Relaxed point defects in Hg2Al3Cu3Te8 (P-4)

Each is one defect in a periodic cell, named by the atoms that it adds and removes. Nearby atoms may have rearranged, and its site needn't be the most stable one. Unless it was free, the lattice is the bulk crystal's, which may come from another functional.

One interstitial H atom (Al12Cu12HHg8Te32, charge +1), loosely relaxed in r2SCAN:
65
Lattice="12.2892 0 0 0 12.2892 0 0 0 12.3955" pbc="T T T"
Hg 3.168 2.948 0.011
Hg 9.295 2.973 0.017
Hg 3.171 9.111 0.012
Hg 9.295 9.091 0.005
Te 1.446 1.619 1.792
Te 7.582 1.621 1.787
Te 4.597 4.621 1.769
Te 10.747 4.614 1.784
Te 1.45 7.775 1.791
Te 7.596 7.757 1.8
Te 4.596 10.766 1.785
Te 10.731 10.759 1.775
Al 3.008 0.025 3.182
Al 9.16 0.035 3.182
Al 3.047 6.201 3.174
Al 9.175 6.173 3.2
Cu 12.233 9.264 3.25
Cu 6.101 3.136 3.251
Cu 12.239 3.105 3.253
Cu 6.102 9.265 3.253
Te 4.61 1.549 4.677
Te 10.699 1.596 4.699
Te 1.507 4.617 4.677
Te 7.673 4.586 4.715
Te 4.576 7.743 4.701
Te 10.715 7.738 4.702
Te 1.532 10.708 4.707
Te 7.682 10.721 4.701
Cu 3.36 3.365 5.902
Al 12.153 12.188 6.103
Cu 9.19 3.074 6.168
Al 6.148 6.186 6.17
Al 12.267 6.185 6.19
Cu 3.062 9.21 6.167
Cu 9.19 9.204 6.163
Al 6.157 12.282 6.192
H 2.189 2.324 6.551
Te 10.681 4.615 7.63
Te 4.573 10.724 7.635
Te 7.721 1.548 7.652
Te 4.597 4.66 7.696
Te 1.572 7.703 7.653
Te 7.719 7.701 7.658
Te 10.656 10.708 7.672
Te 1.382 1.354 7.823
Cu 9.207 6.141 9.101
Cu 3.042 6.163 9.117
Cu 3.129 12.225 9.126
Cu 9.188 12.272 9.108
Al 6.168 3.071 9.158
Al 12.196 3.172 9.231
Al 6.145 9.212 9.162
Al 12.283 9.207 9.159
Te 4.617 1.473 10.557
Te 10.744 1.454 10.573
Te 1.633 4.581 10.588
Te 7.784 4.576 10.58
Te 4.61 7.608 10.576
Te 10.756 7.6 10.571
Te 1.623 10.714 10.58
Te 7.768 10.713 10.586
Hg 0.089 6.083 12.377
Hg 6.249 6.075 12.362
Hg 0.091 12.195 12.38
Hg 6.232 12.206 12.36

One interstitial H atom (Al12Cu12HHg8Te32, charge -1), loosely relaxed in r2SCAN:
65
Lattice="12.2892 0 0 0 12.2892 0 0 0 12.3955" pbc="T T T"
Hg 9.314 2.945 0.014
Hg 9.275 9.105 0.004
Hg 3.286 9.228 0.149
Hg 6.152 12.055 0.084
Te 1.329 1.679 1.724
Te 10.678 4.716 1.734
Te 7.609 1.578 1.786
Te 4.595 4.565 1.779
Te 1.483 7.689 1.752
Te 7.526 7.817 1.81
Te 10.757 10.726 1.784
Te 4.404 10.969 1.977
Al 9.187 0.014 3.201
Cu 12.156 3.207 3.193
Al 3.029 6.126 3.208
Al 9.1 6.204 3.204
Cu 12.196 9.097 3.201
Cu 6.006 9.372 3.237
Cu 6.107 3.069 3.253
Al 2.572 0.281 3.614
H 1.471 1.053 4.727
Te 10.695 1.63 4.654
Te 1.517 4.548 4.722
Te 7.657 4.561 4.714
Te 4.593 7.7 4.69
Te 10.661 7.705 4.734
Te 1.512 10.422 4.72
Te 7.675 10.724 4.722
Te 4.58 1.623 4.778
Al 0.36 0.222 5.821
Al 6.121 0.002 6.19
Cu 9.194 3.062 6.175
Al 12.259 6.134 6.178
Al 6.158 6.169 6.189
Cu 3.107 9.087 6.241
Cu 9.27 9.304 6.227
Cu 3.109 3.142 6.258
Te 10.839 10.884 7.531
Te 7.739 7.728 7.648
Te 7.712 1.537 7.658
Te 1.652 1.575 7.719
Te 10.695 4.574 7.656
Te 4.589 4.667 7.707
Te 1.537 7.648 7.698
Te 4.557 10.709 7.657
Cu 9.242 12.222 9.04
Al 12.282 3.04 9.149
Cu 9.201 6.133 9.088
Al 12.243 9.293 9.082
Cu 3.086 12.24 9.141
Al 6.149 3.07 9.161
Cu 3.055 6.145 9.165
Al 6.147 9.207 9.175
Te 10.722 1.443 10.546
Te 10.732 7.657 10.523
Te 4.661 1.426 10.573
Te 1.623 4.532 10.581
Te 7.774 4.576 10.586
Te 4.578 7.652 10.621
Te 1.643 10.662 10.584
Te 7.76 10.741 10.581
Hg 0.072 6.099 12.279
Hg 0.097 12.189 12.315
Hg 3.164 2.885 12.387
Hg 6.222 6.071 12.374

One interstitial H atom (Al12Cu12HHg8Te32, atomic moments summing to 0.5 μB), loosely relaxed in r2SCAN:
65
Lattice="12.2892 0 0 0 12.2892 0 0 0 12.3955" pbc="T T T"
Hg 3.153 2.976 0.003
Hg 6.229 12.209 -0.001
Te 1.455 1.601 1.787
Te 7.6 1.62 1.797
Te 4.599 4.62 1.779
Te 10.745 4.597 1.782
Te 1.454 7.772 1.765
Te 7.602 7.752 1.796
Te 4.586 10.737 1.781
Te 10.735 10.745 1.783
Al 3.017 0.01 3.198
Al 9.171 0.03 3.194
Al 3.038 6.218 3.169
Al 9.183 6.165 3.199
Cu 12.245 9.244 3.248
Cu 6.114 3.142 3.254
Cu 12.246 3.089 3.25
Cu 6.103 9.253 3.255
Te 1.528 4.632 4.629
Te 4.608 1.55 4.663
Te 10.716 1.58 4.711
Te 7.679 4.59 4.72
Te 4.575 7.744 4.71
Te 10.722 7.725 4.701
Te 1.514 10.705 4.714
Te 7.678 10.718 4.702
Cu 3.376 3.401 5.872
Cu 9.186 9.195 6.145
Al 6.138 -0.001 6.177
Cu 9.202 3.075 6.167
Al 6.161 6.196 6.185
Al 12.285 6.156 6.172
Cu 3.061 9.226 6.172
Al 12.177 12.203 6.174
H 2.3 2.768 6.799
Te 7.714 1.547 7.643
Te 10.707 4.593 7.638
Te 1.567 7.695 7.646
Te 4.572 10.731 7.646
Te 4.619 4.664 7.663
Te 7.741 7.711 7.655
Te 10.624 10.678 7.661
Te 1.362 1.276 7.855
Al 6.157 3.074 9.146
Cu 3.039 6.131 9.089
Cu 9.207 6.121 9.085
Al 12.27 9.202 9.144
Cu 9.17 12.256 9.094
Al 12.218 3.062 9.197
Al 6.143 9.201 9.154
Cu 3.131 12.22 9.163
Te 4.596 7.599 10.547
Te 10.701 1.438 10.58
Te 4.622 1.473 10.571
Te 1.61 4.556 10.56
Te 7.768 4.582 10.573
Te 10.749 7.586 10.562
Te 1.606 10.703 10.571
Te 7.75 10.712 10.591
Hg 9.285 2.975 12.391
Hg 0.086 6.065 12.368
Hg 6.214 6.085 12.357
Hg 3.127 9.123 12.364
Hg 9.297 9.097 12.387
Hg 0.074 12.201 12.366
